Relaxed structures: R-3m B6As(10-11) on Fm-3m CaTe(100)

3 cells of B6As(10-11) on 4 of CaTe(100), with [10-1-2] along [011]; the film is strained by +3.7% and −2.2% in the plane and +0.0% along its normal. The learned potential PET-MAD placed the film on the substrate, for up to three pairs of terminations. DFT then relaxed up to 6 Å on each side of the interface, with the rest of the substrate held and the rest of the film rigid, and the same atoms of each slab alone.

The interface (24 As, 144 B, 24 Ca and 24 Te atoms), relaxed in r2SCAN+rVV10:
216
Lattice="-8.994 0 0 -4.497 -8.994 0 0 0 50.4" pbc="T T F"
Te -8.991 -4.498 6.629
Te -4.494 -4.498 6.629
Te -8.991 -0.001 6.629
Te -4.494 -0.001 6.629
Ca -11.238 -6.746 6.794
Ca -6.741 -6.746 6.794
Ca -6.741 -2.249 6.794
Ca -2.244 -2.249 6.794
Ca -13.484 -8.991 9.834
Ca -8.987 -8.991 9.834
Ca -8.987 -4.494 9.834
Ca -4.49 -4.494 9.834
Te -11.24 -6.744 9.886
Te -6.743 -6.744 9.886
Te -6.743 -2.247 9.886
Te -2.246 -2.247 9.886
Ca -11.242 -6.745 13.04
Ca -6.745 -6.745 13.04
Te -8.994 -4.497 13.04
Te -4.497 -4.497 13.04
Ca -6.745 -2.248 13.04
Ca -2.248 -2.248 13.04
Te -4.497 0 13.04
Te 0 0 13.04
Te -11.242 -6.745 16.22
Te -6.745 -6.745 16.22
Ca -8.994 -4.497 16.22
Ca -4.497 -4.497 16.22
Te -6.745 -2.248 16.22
Te -2.248 -2.248 16.22
Ca -4.497 0 16.22
Ca 0 0 16.22
Ca -11.277 -6.689 19.326
Te -8.915 -4.532 19.317
Ca -2.244 -2.239 19.263
Te -9.018 -8.92 19.426
Ca -6.699 -6.757 19.38
Ca -6.734 -2.174 19.418
Te -13.461 -8.94 19.546
Te -4.565 -4.501 19.499
Te -2.215 -2.579 22.148
Ca -8.744 -4.271 22.379
Ca -4.182 -0.271 22.558
Ca -4.541 -4.434 23.113
Ca -0.421 -0.176 23.106
Te -6.826 -6.664 23.177
Te -6.756 -1.78 23.226
Te -10.268 -6.874 23.771
As -3.644 -6.868 24.861
As -2.761 -0.857 25.032
As -9.118 -3.884 25.074
B -4.283 -3.83 25.543
B -7.449 -1.044 25.502
B -7.289 -6.763 25.569
B -9.051 -6.924 25.692
B -2.354 -3.903 25.786
B -9.342 -0.889 25.793
B -12.683 -8.526 26.068
B -7.987 -8.281 26.123
B -3.478 -5.25 26.144
B -3.36 -2.484 26.143
B -8.288 -5.421 26.15
B -8.402 -2.339 26.174
B -6.576 -5.797 26.9
B -5.07 -2.927 26.918
B -6.616 -1.915 26.86
B -6.577 -0.015 26.859
B -9.601 -7.931 27.014
B -6.516 -7.716 26.989
B -5.083 -4.751 26.955
B -5.136 -8.84 27.144
B -9.667 -6.043 27.172
B -11.043 -4.947 27.155
B -2.023 -2.909 27.205
B -9.689 -1.778 27.274
B -12.54 -8.498 27.842
B -8.031 -8.244 27.866
B -8.118 -5.487 27.882
B -3.615 -5.266 27.898
B -3.586 -2.505 27.897
B -8.111 -2.266 27.898
B -7.126 -6.811 28.339
B -7.118 -0.913 28.292
B -2.7 -3.908 28.457
B -8.939 -6.909 28.599
B -4.482 -3.873 28.57
B -8.92 -0.85 28.629
As -3.616 -6.888 28.997
As -8.157 -3.88 29.025
As -3.592 -0.876 28.995
As -5.859 -6.872 29.897
As -10.386 -3.881 29.946
As -5.846 -0.88 29.871
B -9.518 -6.876 30.294
B -5.021 -3.878 30.294
B -0.524 -0.88 30.294
B -11.331 -6.873 30.551
B -6.834 -3.876 30.551
B -2.337 -0.877 30.551
B -5.9 -8.503 31.011
B -10.387 -8.245 31.008
B -10.397 -5.505 31.011
B -5.89 -5.247 31.008
B -5.9 -2.507 31.011
B -1.393 -2.249 31.008
B -13.329 -8.932 31.797
B -8.829 -7.82 31.797
B -8.832 -5.934 31.797
B -4.332 -4.822 31.797
B -4.335 -2.936 31.797
B -8.829 -1.824 31.797
B -7.416 -8.932 31.946
B -11.907 -7.821 31.944
B -11.913 -5.934 31.946
B -7.41 -4.823 31.944
B -7.416 -2.936 31.946
B -2.913 -1.825 31.944
B -5.857 -8.507 32.735
B -10.341 -8.248 32.733
B -10.354 -5.509 32.735
B -5.844 -5.25 32.733
B -5.857 -2.511 32.735
B -1.347 -2.252 32.733
B -9.413 -6.879 33.194
B -4.916 -3.881 33.194
B -9.413 -0.883 33.194
B -11.227 -6.879 33.447
B -6.73 -3.881 33.447
B -2.233 -0.883 33.447
As -5.874 -6.878 33.85
As -10.371 -3.88 33.85
As -5.874 -0.882 33.85
As -8.124 -6.876 34.737
As -3.627 -3.878 34.737
As -8.124 -0.88 34.737
B -11.769 -6.876 35.14
B -7.272 -3.878 35.14
B -2.775 -0.88 35.14
B -4.588 -6.873 35.397
B -9.085 -3.876 35.397
B -4.588 -0.877 35.397
B -8.151 -8.503 35.857
B -12.638 -8.245 35.854
B -3.654 -5.505 35.857
B -8.141 -5.247 35.854
B -8.151 -2.507 35.857
B -3.644 -2.249 35.854
B -6.586 -8.932 36.642
B -11.081 -7.82 36.643
B -11.083 -5.934 36.642
B -6.583 -4.822 36.643
B -6.586 -2.936 36.642
B -2.087 -1.824 36.643
B -9.667 -8.932 36.792
B -5.164 -7.821 36.79
B -5.17 -5.934 36.792
B -9.661 -4.823 36.79
B -9.667 -2.936 36.792
B -5.164 -1.825 36.79
B -8.108 -8.507 37.581
B -12.592 -8.248 37.579
B -3.611 -5.509 37.581
B -8.095 -5.25 37.579
B -8.108 -2.511 37.581
B -3.598 -2.252 37.579
B -11.664 -6.879 38.04
B -7.167 -3.881 38.04
B -2.67 -0.883 38.04
B -4.484 -6.879 38.292
B -8.981 -3.881 38.292
B -4.484 -0.883 38.292
As -8.125 -6.878 38.696
As -3.628 -3.88 38.696
As -8.125 -0.882 38.696
As -10.371 -6.877 39.562
As -5.874 -3.879 39.562
As -1.377 -0.881 39.562
B -5.041 -6.878 40.01
B -9.538 -3.88 40.01
B -5.041 -0.882 40.01
B -6.838 -6.878 40.235
B -2.341 -3.88 40.235
B -6.838 -0.882 40.235
B -10.406 -8.486 40.695
B -5.908 -8.266 40.696
B -5.909 -5.489 40.695
B -10.405 -5.268 40.696
B -1.412 -2.49 40.695
B -5.908 -2.27 40.696
B -8.849 -8.92 41.507
B -4.35 -7.83 41.506
B -4.352 -5.922 41.507
B -8.847 -4.832 41.506
B -8.849 -2.924 41.507
B -4.35 -1.834 41.506
B -11.945 -8.885 41.591
B -7.446 -7.87 41.593
B -7.448 -5.887 41.591
B -2.949 -4.872 41.593
B -2.951 -2.889 41.591
B -7.446 -1.874 41.593
B -10.38 -8.418 42.455
B -5.882 -8.337 42.456
B -5.883 -5.42 42.455
B -10.379 -5.339 42.456
B -1.386 -2.422 42.455
B -5.882 -2.341 42.456
B -5.059 -6.877 42.796
B -9.556 -3.879 42.796
B -5.059 -0.881 42.796
B -6.716 -6.878 42.85
B -2.219 -3.88 42.85
B -6.716 -0.882 42.85
As -10.348 -6.881 43.783
As -5.851 -3.883 43.783
As -1.354 -0.885 43.783

The strained slab of R-3m B6As(10-11) alone (24 As and 144 B atoms), relaxed in r2SCAN+rVV10:
168
Lattice="-8.994 0 0 -4.497 -8.994 0 0 0 32" pbc="T T F"
As -4.467 -6.84 6.51
As -8.976 -3.891 6.51
As -2.536 -0.867 6.547
B -6.843 -6.785 7.383
B -2.34 -3.945 7.384
B -7.634 -0.87 7.422
B -8.654 -6.914 7.493
B -4.153 -3.816 7.494
B -0.45 -0.867 7.485
B -12.899 -8.395 7.78
B -7.774 -8.321 7.754
B -8.103 -5.389 7.785
B -3.603 -5.342 7.786
B -3.275 -2.409 7.754
B -8.405 -2.337 7.78
B -11.108 -8.894 8.519
B -6.611 -1.839 8.52
B -9.56 -7.889 8.623
B -5.063 -2.845 8.624
B -6.537 -5.739 8.739
B -11.033 -4.99 8.742
B -6.477 -7.778 8.841
B -9.6 -6.029 8.777
B -5.101 -4.703 8.775
B -1.981 -2.953 8.843
B -5.167 -8.907 8.955
B -9.665 -1.821 8.956
B -12.569 -8.47 9.552
B -8.033 -8.248 9.55
B -8.097 -5.465 9.575
B -3.6 -5.265 9.575
B -3.535 -2.483 9.551
B -8.073 -2.261 9.553
B -7.104 -0.868 9.97
B -7.161 -6.812 10.097
B -2.665 -3.918 10.098
B -8.93 -6.891 10.275
B -4.434 -3.839 10.275
B -8.892 -0.868 10.32
As -3.633 -6.871 10.703
As -8.13 -3.86 10.703
As -3.58 -0.869 10.68
As -5.87 -6.861 11.61
As -10.367 -3.869 11.611
As -5.833 -0.868 11.552
B -9.508 -6.864 11.98
B -5.011 -3.866 11.98
B -0.514 -0.868 11.98
B -11.321 -6.862 12.237
B -6.824 -3.864 12.237
B -2.327 -0.866 12.237
B -5.89 -8.491 12.697
B -10.377 -8.233 12.694
B -10.387 -5.493 12.697
B -5.88 -5.235 12.694
B -5.89 -2.495 12.697
B -1.383 -2.237 12.694
B -13.319 -8.921 13.483
B -8.819 -7.809 13.484
B -8.822 -5.923 13.483
B -4.322 -4.811 13.484
B -4.325 -2.925 13.483
B -8.819 -1.813 13.484
B -7.406 -8.92 13.633
B -11.897 -7.809 13.631
B -11.903 -5.922 13.633
B -7.4 -4.811 13.631
B -7.406 -2.924 13.633
B -2.903 -1.813 13.631
B -5.847 -8.495 14.421
B -10.331 -8.237 14.419
B -10.344 -5.497 14.421
B -5.834 -5.239 14.419
B -5.847 -2.499 14.421
B -1.337 -2.241 14.419
B -9.403 -6.867 14.88
B -4.906 -3.869 14.88
B -9.403 -0.871 14.88
B -11.217 -6.868 15.133
B -6.72 -3.87 15.133
B -2.223 -0.872 15.133
As -5.864 -6.866 15.537
As -10.361 -3.868 15.537
As -5.864 -0.87 15.537
As -8.114 -6.865 16.424
As -3.617 -3.867 16.424
As -8.114 -0.869 16.424
B -11.759 -6.864 16.826
B -7.262 -3.866 16.826
B -2.765 -0.868 16.826
B -4.578 -6.862 17.083
B -9.075 -3.864 17.083
B -4.578 -0.866 17.083
B -8.141 -8.491 17.543
B -12.628 -8.233 17.54
B -3.644 -5.493 17.543
B -8.131 -5.235 17.54
B -8.141 -2.495 17.543
B -3.634 -2.237 17.54
B -6.576 -8.921 18.329
B -11.07 -7.809 18.329
B -11.073 -5.923 18.329
B -6.574 -4.811 18.329
B -6.576 -2.925 18.329
B -2.076 -1.813 18.329
B -9.657 -8.92 18.478
B -5.154 -7.809 18.477
B -5.16 -5.922 18.478
B -9.651 -4.811 18.477
B -9.657 -2.924 18.478
B -5.154 -1.813 18.477
B -8.098 -8.495 19.267
B -12.583 -8.237 19.265
B -3.601 -5.497 19.267
B -8.085 -5.239 19.265
B -8.098 -2.499 19.267
B -3.588 -2.241 19.265
B -11.654 -6.867 19.726
B -7.157 -3.869 19.726
B -2.66 -0.871 19.726
B -4.474 -6.868 19.979
B -8.971 -3.87 19.979
B -4.474 -0.872 19.979
As -8.115 -6.866 20.383
As -3.618 -3.868 20.383
As -8.115 -0.87 20.383
As -10.361 -6.865 21.248
As -5.864 -3.867 21.248
As -1.367 -0.869 21.248
B -5.031 -6.867 21.697
B -9.528 -3.869 21.697
B -5.031 -0.871 21.697
B -6.828 -6.866 21.921
B -2.331 -3.868 21.921
B -6.828 -0.87 21.921
B -10.396 -8.475 22.382
B -5.898 -8.254 22.382
B -5.899 -5.477 22.382
B -10.395 -5.256 22.382
B -1.402 -2.479 22.382
B -5.898 -2.258 22.382
B -8.839 -8.908 23.194
B -4.34 -7.819 23.192
B -4.342 -5.91 23.194
B -8.837 -4.821 23.192
B -8.839 -2.912 23.194
B -4.34 -1.823 23.192
B -11.935 -8.873 23.277
B -7.436 -7.859 23.279
B -7.438 -5.875 23.277
B -2.939 -4.861 23.279
B -2.941 -2.877 23.277
B -7.436 -1.863 23.279
B -10.37 -8.406 24.141
B -5.872 -8.325 24.142
B -5.873 -5.408 24.141
B -10.369 -5.328 24.142
B -1.376 -2.41 24.141
B -5.872 -2.33 24.142
B -6.706 -6.867 24.537
B -5.049 -6.865 24.482
B -9.546 -3.867 24.482
B -2.209 -3.869 24.537
B -6.706 -0.871 24.537
B -5.049 -0.869 24.482
As -10.338 -6.869 25.469
As -5.841 -3.871 25.469
As -1.344 -0.874 25.469
